Relaxed crystal structures

CuScO2 (R-3m), relaxed in r2SCAN+U:
{"group": "R-3m", "cell": {"a": 3.21, "c": 17.139}, "sites": [["Cu", "3a", 0, 0, 0], ["Sc", "3b", 0, 0, 0.5], ["O", "6c", 0, 0, 0.1072]]}

CuScO2 (P63/mmc), relaxed in r2SCAN+U:
{"group": "P6_3/mmc", "cell": {"a": 3.211, "c": 11.424}, "sites": [["Cu", "2c", "1/3", "2/3", 0.25], ["Sc", "2a", 0, 0, 0], ["O", "4f", "1/3", "2/3", 0.0891]]}

Cu2MgHfO4 (Pnnm), relaxed in r2SCAN+U:
{"group": "Pnnm", "cell": {"a": 11.479, "b": 5.458, "c": 3.197}, "sites": [["Mg", "2a", 0, 0, 0], ["Hf", "2d", 0, 0.5, 0.5], ["Cu", "4g", 0.2534, 0.3368, 0], ["O", "4g", 0.0917, 0.3412, 0], ["O", "4g", 0.413, 0.33, 0]]}

LuCuO2 (P63/mmc), relaxed in r2SCAN+U:
{"group": "P6_3/mmc", "cell": {"a": 3.419, "c": 11.466}, "sites": [["Cu", "2c", "1/3", "2/3", 0.25], ["Lu", "2a", 0, 0, 0], ["O", "4f", "1/3", "2/3", 0.0903]]}

CuSiBO4 (I-4), relaxed in r2SCAN+U:
{"group": "I-4", "cell": {"a": 4.492, "c": 6.962}, "sites": [["Si", "2a", 0, 0, 0], ["Cu", "2b", 0, 0, 0.5], ["B", "2c", 0, 0.5, 0.25], ["O", "8g", 0.1382, 0.269, 0.1296]]}

LuCu2ScO4 (P-3m1), relaxed in r2SCAN+U:
{"group": "P-3m1", "cell": {"a": 3.317, "c": 11.453}, "sites": [["Sc", "1a", 0, 0, 0], ["Lu", "1b", 0, 0, 0.5], ["Cu", "2d", "1/3", "2/3", 0.245], ["O", "2d", "1/3", "2/3", 0.0851], ["O", "2d", "1/3", "2/3", 0.4054]]}
